Relaxed surfaces of CsHgNCl2O3 (P63/mmc)

Miller indices refer to the conventional cell with roughly a = 5.9 Å, c = 11.3 Å. A slab's termination, or an adsorbate's site, needn't be the most stable one. Unless it was free, the lattice is the bulk crystal's, which may come from another functional.

A (10-12) slab (12 Cl, 6 Cs, 6 Hg, 6 N and 18 O atoms), relaxed in r2SCAN+rVV10 with the first 18 atoms held:
48
Lattice="5.8742 0 0 0 15.0461 0 0 0 28.2391" pbc="T T F"
Cl 0 10.804 11.938
Cl 2.937 8.968 12.554
O 1.849 5.403 13.032
O 4.026 5.403 13.032
Cl 0 2.135 13.187
N 2.937 4.978 13.495
Hg 0 12.501 13.495
O 2.937 12.204 13.818
Cs 2.937 0.643 14.12
Cs 0 8.166 14.12
O 2.937 4.128 14.421
Hg 0 3.831 14.744
N 2.937 11.354 14.744
Cl 0 14.197 15.052
O 1.849 10.929 15.207
O 4.026 10.929 15.207
Cl 2.937 7.364 15.686
Cl 0 5.528 16.301
Cl 2.937 14.116 8.143
Cl 2.937 5.709 9.231
O 1.085 8.893 9.592
O 4.789 8.893 9.592
Hg 2.937 0.63 9.825
N 0 8.424 9.993
O 0 0.581 10.157
Cs 2.937 11.417 10.238
Cs 0 4.406 10.598
O 0 7.465 10.824
Hg 2.937 7.352 10.876
N 0 14.746 11.036
Cl 2.937 2.523 11.15
O 1.09 14.294 11.487
O 4.784 14.294 11.487
O 1.09 2.038 16.752
O 4.784 2.038 16.752
Cl 2.937 13.809 17.089
N 0 1.586 17.203
O 0 8.867 17.415
Hg 2.937 8.98 17.363
Cs 0 11.926 17.641
Cs 2.937 4.915 18.001
O 0 0.705 18.082
N 0 7.908 18.246
Hg 2.937 0.656 18.414
O 1.085 7.439 18.648
O 4.789 7.439 18.648
Cl 2.937 10.623 19.008
Cl 2.937 2.216 20.096

A (0001) slab (8 Cl, 4 Cs, 4 Hg, 4 N and 12 O atoms), relaxed in r2SCAN+rVV10 with the first 6 atoms held:
32
Lattice="5.8742 0 0 0 10.1743 0 0 0 27.4646" pbc="T T F"
Cl 0 3.391 13.264
Cl 2.937 8.479 13.264
Cs 0 0 13.732
Cs 2.937 5.087 13.732
Cl 2.937 1.696 14.201
Cl 0 6.783 14.201
Cl 2.937 8.361 8.621
Cl 0 3.502 8.652
Cs 0 0.05 8.788
O 1.849 1 10.983
O 4.025 1 10.983
N 2.937 1.635 11.035
Hg 0 3.522 10.956
O 0 8.098 10.981
Hg 2.937 8.329 10.952
O 2.937 2.876 11.136
O 1.086 6.217 11.114
O 4.788 6.217 11.114
N 0 6.837 11.069
O 0 2.211 16.328
N 0 3.452 16.43
N 2.937 8.425 16.395
O 1.851 9.045 16.351
O 4.023 9.045 16.351
Hg 2.937 1.565 16.509
O 1.088 4.087 16.482
O 4.786 4.087 16.482
Hg 0 6.933 16.512
O 2.937 7.164 16.483
Cs 2.937 5.037 18.676
Cl 2.937 1.585 18.812
Cl 0 6.901 18.843

A (11-24) slab (24 Cl, 12 Cs, 12 Hg, 12 N and 36 O atoms), relaxed in r2SCAN+rVV10 with the first 36 atoms held:
96
Lattice="10.1743 0 0 0 16.1521 0 0 0 29.8079" pbc="T T F"
O 4.02 0.641 12.628
O 6.154 8.717 12.628
O 9.107 0.088 13.149
O 1.067 8.164 13.149
Cl 6.783 3.013 13.555
Cl 3.391 11.089 13.555
Cs 0 3.334 13.896
N 1.696 7.372 13.896
O 2.953 7.372 13.896
Hg 8.479 7.372 13.896
Cs 0 11.41 13.896
Hg 1.696 15.448 13.896
O 7.222 15.448 13.896
N 8.479 15.448 13.896
Cl 3.391 3.656 14.237
Cl 6.783 11.732 14.237
O 1.067 6.581 14.643
O 9.107 14.657 14.643
O 6.154 6.028 15.165
O 4.02 14.104 15.165
Cl 1.696 0.877 15.571
Cl 8.479 8.953 15.571
Cs 5.087 1.198 15.912
Hg 3.391 5.236 15.912
N 6.783 5.236 15.912
O 8.04 5.236 15.912
Cs 5.087 9.274 15.912
O 2.135 13.312 15.912
N 3.391 13.312 15.912
Hg 6.783 13.312 15.912
Cl 8.479 1.519 16.252
Cl 1.696 9.595 16.252
O 6.154 4.444 16.659
O 4.02 12.52 16.659
O 1.067 3.891 17.18
O 9.107 11.967 17.18
Cl 1.833 1.842 8.186
Cl 8.341 9.918 8.186
O 9.309 4.341 9.425
O 0.866 12.418 9.425
Hg 1.646 3.345 9.922
Hg 8.529 11.421 9.922
Cl 6.595 0.024 10.012
Cs 0.099 7.756 10.009
Cl 3.579 8.1 10.012
Cs 10.075 15.832 10.009
N 8.665 3.53 10.112
N 1.509 11.606 10.112
O 7.424 3.593 10.196
O 2.75 11.669 10.196
O 9.291 2.616 10.755
O 0.883 10.692 10.755
O 3.994 2.333 11.266
O 6.18 10.409 11.266
Cl 1.776 5.119 11.424
Cl 8.398 13.195 11.424
Hg 6.712 1.541 11.76
Hg 3.462 9.617 11.76
O 2.122 1.415 11.888
N 3.385 1.466 11.924
N 6.789 9.542 11.924
O 8.053 9.491 11.888
Cs 5.117 5.62 11.965
Cs 5.057 13.696 11.965
Cl 8.486 5.863 12.159
Cl 1.689 13.939 12.159
Cl 3.398 6.745 17.649
Cl 6.776 14.821 17.649
Cs 0.03 6.988 17.843
Cs 10.144 15.064 17.843
N 1.702 3.066 17.884
O 2.965 3.117 17.919
N 8.472 11.143 17.884
O 7.209 11.193 17.919
Hg 8.549 2.991 18.047
Hg 1.625 11.067 18.047
Cl 6.864 7.49 18.384
Cl 3.311 15.566 18.384
O 1.093 2.199 18.542
O 9.081 10.275 18.542
O 5.971 1.916 19.053
O 4.204 9.992 19.053
O 7.837 0.939 19.612
O 2.337 9.015 19.612
N 6.596 1.003 19.696
N 3.578 9.079 19.696
Cl 8.666 4.509 19.796
Cs 5.186 4.852 19.799
Cl 1.508 12.585 19.796
Cs 4.988 12.928 19.799
Hg 3.442 1.187 19.886
Hg 6.733 9.263 19.886
O 5.953 0.191 20.383
O 4.222 8.267 20.383
Cl 3.254 2.69 21.622
Cl 6.921 10.766 21.622

A (11-22) slab (20 Cl, 10 Cs, 10 Hg, 10 N and 30 O atoms), relaxed in r2SCAN+rVV10 with the first 26 atoms held:
80
Lattice="10.1743 0 0 0 12.5448 0 0 0 29.3559" pbc="T T F"
O 9.107 5.461 13.045
O 6.154 11.733 13.045
Cl 3.391 1.733 13.161
Cl 1.696 8.005 13.161
Cs 0 2.147 13.38
Cs 5.087 8.419 13.38
Cl 6.783 2.56 13.6
Cl 8.479 8.833 13.6
O 4.02 5.105 13.716
O 1.067 11.377 13.716
O 2.135 4.595 14.678
N 3.391 4.595 14.678
Hg 6.783 4.595 14.678
N 1.696 10.868 14.678
O 2.953 10.868 14.678
Hg 8.479 10.868 14.678
O 4.02 4.085 15.64
O 1.067 10.358 15.64
Cl 8.479 0.357 15.756
Cl 6.783 6.63 15.756
Cs 5.087 0.771 15.976
Cs 0 7.044 15.976
Cl 1.696 1.185 16.195
Cl 3.391 7.458 16.195
O 9.107 3.729 16.311
O 6.154 10.002 16.311
Cl 6.687 5.279 8.182
Cl 8.638 11.536 8.213
Cs 0.072 5.005 8.405
O 4.013 7.529 8.694
O 0.958 1.765 8.796
Hg 6.55 7.179 9.515
Hg 8.613 0.852 9.566
N 1.574 1.167 9.7
O 2.159 7.043 9.713
N 3.416 7.074 9.677
O 2.815 1.215 9.777
Cl 8.412 2.987 10.476
Cl 6.845 9.254 10.46
O 0.917 0.502 10.571
O 4.076 6.622 10.67
Cs 5.056 3.468 10.76
Cl 3.477 10.285 10.811
Cs 0.076 9.978 10.878
Cl 1.717 3.91 11.036
O 9.141 6.335 11.052
O 6.185 0.301 11.177
O 7.238 5.887 12.011
N 8.497 5.894 12.035
Hg 3.44 12.263 12.002
O 8.054 12.183 12.071
N 6.79 12.255 12.095
Hg 1.724 5.932 12.164
Hg 1.724 3.259 17.192
O 7.238 3.303 17.345
N 8.497 3.296 17.321
N 6.79 9.48 17.261
O 8.054 9.552 17.285
Hg 3.44 9.472 17.354
O 6.185 8.889 18.179
O 9.141 2.855 18.304
Cl 1.717 5.28 18.32
Cl 3.477 11.45 18.545
Cs 0.076 11.757 18.478
Cs 5.056 5.722 18.596
O 4.076 2.568 18.686
O 0.917 8.688 18.785
Cl 8.412 6.203 18.88
Cl 6.845 12.481 18.896
O 2.159 2.147 19.643
O 2.815 7.975 19.579
N 3.416 2.116 19.679
N 1.574 8.023 19.656
Hg 6.55 2.011 19.841
Hg 8.613 8.338 19.79
O 0.958 7.425 20.56
O 4.013 1.661 20.662
Cs 0.072 4.185 20.951
Cl 8.638 10.199 21.143
Cl 6.687 3.911 21.174

A (11-20) slab (16 Cl, 8 Cs, 8 Hg, 8 N and 24 O atoms), relaxed in r2SCAN+rVV10 with the first 28 atoms held:
64
Lattice="10.1743 0 0 0 11.0846 0 0 0 27.3682" pbc="T T F"
Cs 5.087 0 12.216
Cl 8.479 0.468 12.216
N 1.696 2.771 12.216
O 2.953 2.771 12.216
Hg 8.479 2.771 12.216
Cl 8.479 5.074 12.216
Cs 5.087 5.542 12.216
Cl 1.696 6.011 12.216
Hg 1.696 8.313 12.216
O 7.222 8.313 12.216
N 8.479 8.313 12.216
Cl 1.696 10.616 12.216
O 1.067 2.771 13.304
O 9.107 8.313 13.304
O 6.154 2.771 14.064
O 4.02 8.313 14.064
Cs 0 0 15.153
Cl 3.391 0.468 15.153
Hg 3.391 2.771 15.153
N 6.783 2.771 15.153
O 8.04 2.771 15.153
Cl 3.391 5.074 15.153
Cs 0 5.542 15.153
Cl 6.783 6.011 15.153
O 2.135 8.313 15.153
N 3.391 8.313 15.153
Hg 6.783 8.313 15.153
Cl 6.783 10.616 15.153
O 6.179 2.771 8.448
O 3.995 8.313 8.448
Cl 3.388 0.488 9.104
Cl 3.388 5.055 9.104
Cl 6.786 6.03 9.104
Cl 6.786 10.597 9.104
Cs 0 0 9.349
Cs 0 5.542 9.349
Hg 3.644 2.771 9.355
Hg 6.53 8.313 9.355
N 6.776 2.771 9.53
N 3.398 8.313 9.53
O 8.034 2.771 9.575
O 2.141 8.313 9.575
O 6.115 2.771 10.621
O 4.059 8.313 10.621
O 1.066 2.771 11.127
O 9.108 8.313 11.127
O 6.154 2.771 16.241
O 4.021 8.313 16.241
O 1.028 2.771 16.747
O 9.146 8.313 16.747
N 1.689 2.771 17.839
O 2.947 2.771 17.794
O 7.228 8.313 17.794
N 8.486 8.313 17.839
Cs 5.087 0 18.019
Hg 8.731 2.771 18.014
Cs 5.087 5.542 18.019
Hg 1.443 8.313 18.014
Cl 8.476 0.488 18.264
Cl 8.476 5.055 18.264
Cl 1.699 6.03 18.264
Cl 1.699 10.597 18.264
O 1.092 2.771 18.92
O 9.082 8.313 18.92

A (10-10) slab (12 Cl, 6 Cs, 6 Hg, 6 N and 18 O atoms), relaxed in r2SCAN+rVV10 with the first 26 atoms held:
48
Lattice="5.8742 0 0 0 11.0846 0 0 0 32.4596" pbc="T T F"
Cl 0 0.468 12.838
Hg 0 2.771 12.838
Cl 0 5.074 12.838
N 0 8.313 12.838
O 2.937 2.771 13.277
O 0 8.313 14.095
N 2.937 2.771 14.534
Cl 2.937 6.011 14.534
Hg 2.937 8.313 14.534
Cl 2.937 10.616 14.534
O 1.849 2.771 15.162
O 4.026 2.771 15.162
Cs 0 0 16.23
Cs 0 5.542 16.23
O 1.849 8.313 17.297
O 4.026 8.313 17.297
Cl 2.937 0.468 17.926
Hg 2.937 2.771 17.926
Cl 2.937 5.074 17.926
N 2.937 8.313 17.926
O 0 2.771 18.364
O 2.937 8.313 19.182
N 0 2.771 19.621
Cl 0 6.011 19.621
Hg 0 8.313 19.621
Cl 0 10.616 19.621
O 0 2.771 8.532
Cl 0 6.052 9.313
Cl 0 10.574 9.313
N 0 2.771 9.749
Hg 0 8.313 9.706
O 1.09 2.771 10.412
O 4.784 2.771 10.412
Cs 2.937 0.422 11.061
Cs 2.937 5.12 11.061
O 1.088 8.313 12.205
O 4.786 8.313 12.205
O 1.088 2.771 20.255
O 4.786 2.771 20.255
Cs 2.937 5.964 21.398
Cs 2.937 10.662 21.398
O 1.09 8.313 22.048
O 4.784 8.313 22.048
N 0 8.313 22.711
Hg 0 2.771 22.754
Cl 0 0.51 23.147
Cl 0 5.032 23.147
O 0 8.313 23.927

A (21-30) slab (24 Cl, 12 Cs, 12 Hg, 12 N and 36 O atoms), relaxed in r2SCAN+rVV10 with the first 44 atoms held:
96
Lattice="11.0846 0 0 0 15.5416 0 0 0 29.651" pbc="T T F"
O 2.771 5.263 12.251
O 8.313 14.556 12.345
Cl 0.468 13.321 12.582
Hg 2.771 13.321 12.582
Cl 5.074 13.321 12.582
N 8.313 13.321 12.582
N 2.771 9.991 13.223
Cl 6.011 9.991 13.223
Hg 8.313 9.991 13.223
Cl 10.616 9.991 13.223
O 2.771 8.757 13.461
O 8.313 2.508 13.555
O 8.313 12.91 13.77
Cs 0 6.661 13.864
Cs 5.542 6.661 13.864
O 2.771 0.411 13.958
O 2.771 10.814 14.173
O 8.313 4.565 14.268
Cl 0.468 3.33 14.505
Hg 2.771 3.33 14.505
Cl 5.074 3.33 14.505
N 8.313 3.33 14.505
N 2.771 0 15.146
Cl 6.011 0 15.146
Hg 8.313 0 15.146
Cl 10.616 0 15.146
O 2.771 14.307 15.383
O 8.313 8.058 15.478
O 8.313 2.919 15.693
Cs 0 12.211 15.787
Cs 5.542 12.211 15.787
O 2.771 5.962 15.881
O 2.771 0.823 16.096
O 8.313 10.115 16.19
Cl 0.468 8.881 16.428
Hg 2.771 8.881 16.428
Cl 5.074 8.881 16.428
N 8.313 8.881 16.428
N 2.771 5.551 17.069
Cl 6.011 5.551 17.069
Hg 8.313 5.551 17.069
Cl 10.616 5.551 17.069
O 2.771 4.316 17.306
O 8.313 13.609 17.4
O 2.771 14.359 8.406
Cl 6.05 14.418 9.248
Cl 10.577 14.418 9.248
N 2.771 14.065 9.589
Hg 8.313 14.328 9.624
O 8.313 6.981 10.014
O 2.771 12.839 9.96
Cs 0.208 11.035 10.093
Cs 5.334 11.035 10.093
O 2.771 4.676 10.163
Cl 0.491 7.653 10.442
Cl 5.051 7.653 10.442
O 2.771 14.957 10.495
Hg 2.771 7.393 10.691
O 8.313 9.026 10.74
N 8.313 7.784 10.952
Cl 6.03 4.37 11.155
Cl 10.596 4.37 11.155
Hg 8.313 4.624 11.349
N 2.771 4.362 11.353
O 8.313 12.5 11.622
O 2.771 3.155 11.716
Cs 0.42 1.124 11.855
Cs 5.122 1.124 11.855
O 2.771 10.404 12.035
O 8.313 7.36 12.155
O 2.771 11.511 17.496
O 8.313 8.468 17.616
Cs 5.962 2.206 17.796
Cs 10.665 2.206 17.796
O 8.313 0.175 17.935
O 2.771 6.372 18.029
Hg 2.771 14.248 18.302
N 8.313 14.51 18.297
Cl 0.488 14.501 18.496
Cl 5.054 14.501 18.496
N 2.771 11.088 18.699
O 2.771 9.846 18.911
Hg 8.313 11.479 18.96
O 8.313 3.915 19.156
Cl 6.033 11.219 19.209
Cl 10.593 11.219 19.209
O 8.313 14.196 19.488
Cs 5.751 7.837 19.558
Cs 10.876 7.837 19.558
O 2.771 11.891 19.637
O 8.313 6.033 19.691
Hg 2.771 4.544 20.027
N 8.313 4.807 20.062
Cl 0.507 4.454 20.403
Cl 5.035 4.454 20.403
O 8.313 4.512 21.245

A (10-12) slab (20 Cl, 10 Cs, 10 Hg, 10 N and 30 O atoms), relaxed in r2SCAN+rVV10 with the first 30 atoms held:
80
Lattice="5.8742 0 0 0 15.0461 0 0 0 35.7346" pbc="T T F"
O 2.937 4.128 14.421
Hg 0 3.831 14.744
N 2.937 11.354 14.744
Cl 0 14.197 15.052
O 1.849 10.929 15.207
O 4.026 10.929 15.207
Cl 2.937 7.364 15.686
Cl 0 5.528 16.301
O 1.088 1.963 16.78
O 4.786 1.963 16.78
Cl 2.937 13.741 16.935
N 0 1.538 17.243
Hg 2.937 9.061 17.243
O 0 8.764 17.566
Cs 2.937 4.726 17.867
Cs 0 12.249 17.867
O 0 0.688 18.169
Hg 2.937 0.391 18.492
N 0 7.914 18.492
Cl 2.937 10.757 18.8
O 1.088 7.489 18.955
O 4.786 7.489 18.955
Cl 0 3.924 19.433
Cl 2.937 2.088 20.049
O 1.849 13.569 20.527
O 4.026 13.569 20.527
Cl 0 10.301 20.683
Hg 0 5.621 20.99
N 2.937 13.144 20.99
O 2.937 5.324 21.314
Cl 2.937 14.08 8.145
Cl 2.937 5.676 9.155
O 1.085 8.856 9.597
O 4.79 8.856 9.597
Hg 2.937 0.604 9.82
N 0 8.385 9.996
O 0 0.592 10.138
Cs 2.937 11.357 10.198
Cs 0 4.36 10.531
Hg 2.937 7.278 10.837
O 0 7.421 10.822
N 0 14.768 11.027
Cl 2.937 2.517 11.121
O 1.09 14.322 11.484
O 4.784 14.322 11.484
Cl 0 10.889 11.849
Cl 2.937 8.863 12.545
O 1.849 5.345 12.982
O 4.025 5.345 12.982
Cl 0 2.162 13.152
N 2.937 4.94 13.461
Hg 0 12.512 13.485
O 2.937 12.204 13.819
Cs 2.937 0.684 14.13
Cs 0 8.21 14.114
Cs 0 1.242 21.621
Cs 2.937 8.768 21.605
O 2.937 12.295 21.916
Hg 0 11.986 22.25
N 2.937 4.512 22.274
Cl 0 7.29 22.583
O 1.849 4.107 22.752
O 4.025 4.107 22.752
Cl 2.937 0.589 23.19
Cl 0 13.609 23.885
O 1.09 10.177 24.251
O 4.784 10.177 24.251
Cl 2.937 6.935 24.614
N 0 9.73 24.707
O 0 2.031 24.913
Hg 2.937 2.174 24.898
Cs 0 5.092 25.204
Cs 2.937 13.141 25.537
O 0 8.86 25.597
N 0 1.067 25.738
Hg 2.937 8.848 25.915
O 1.085 0.596 26.138
O 4.79 0.596 26.138
Cl 2.937 3.776 26.579
Cl 2.937 10.418 27.59
